Relaxed structures: P63/mmc Pt2B(0001) on P63/mmc Ru(10-11)

7 cells of Pt2B(0001) on 4 of Ru(10-11), with [1-100] along [2-1-1-3]; the film is strained by +2.7% and −1.3% in the plane and −0.5% along its normal. The learned potential PET-MAD placed the film on the substrate, for up to three pairs of terminations. DFT then relaxed up to 6 Å on each side of the interface, with the rest of the substrate held and the rest of the film rigid, and the same atoms of each slab alone.

The strained slab of P63/mmc Pt2B(0001) alone (21 B and 42 Pt atoms), relaxed in r2SCAN+rVV10:
63
Lattice="1.3496 4.8653 0 -9.4471 4.8653 0 0 0 26.88" pbc="T T F"
Pt 0.339 1.404 6.926
Pt -2.555 2.096 6.925
Pt -0.435 4.182 6.926
Pt -3.326 4.875 6.925
Pt -6.216 5.574 6.926
Pt -4.097 7.657 6.925
Pt -6.988 8.356 6.926
B -1.287 0.951 8.268
B 0.834 3.037 8.27
B -2.058 3.73 8.269
B -4.951 4.426 8.269
B -7.841 5.122 8.27
B -2.829 6.511 8.268
B -5.721 7.208 8.27
Pt 0.355 1.406 9.711
Pt -2.535 2.103 9.711
Pt -5.427 2.798 9.711
Pt -0.414 4.188 9.711
Pt -3.306 4.884 9.711
Pt -6.2 5.577 9.711
Pt -6.97 8.356 9.711
Pt -1.259 0.963 12.064
Pt -2.03 3.743 12.064
Pt -4.922 4.438 12.064
Pt -7.814 5.133 12.064
Pt -2.801 6.523 12.064
Pt -5.693 7.218 12.064
Pt -8.585 7.913 12.064
B 0.38 1.418 13.441
B -2.512 2.113 13.441
B -5.404 2.808 13.441
B -0.391 4.198 13.441
B -3.283 4.893 13.441
B -6.175 5.588 13.441
B -6.946 8.368 13.441
Pt -1.256 0.964 14.818
Pt -2.027 3.744 14.818
Pt -4.919 4.439 14.818
Pt -7.811 5.134 14.818
Pt -2.798 6.524 14.818
Pt -5.69 7.219 14.818
Pt -8.582 7.914 14.818
Pt 0.364 1.41 17.174
Pt -2.527 2.105 17.174
Pt -5.419 2.8 17.174
Pt -0.407 4.19 17.174
Pt -3.299 4.885 17.174
Pt -6.191 5.58 17.174
Pt -6.962 8.36 17.174
B -1.277 0.951 18.616
B -2.048 3.731 18.616
B -4.94 4.426 18.616
B -7.832 5.121 18.616
B -2.819 6.511 18.616
B -5.711 7.206 18.616
B -8.603 7.901 18.616
Pt 0.355 1.399 19.939
Pt -2.537 2.095 19.939
Pt -0.417 4.18 19.939
Pt -3.308 4.875 19.939
Pt -6.201 5.57 19.939
Pt -4.08 7.655 19.939
Pt -6.972 8.35 19.939
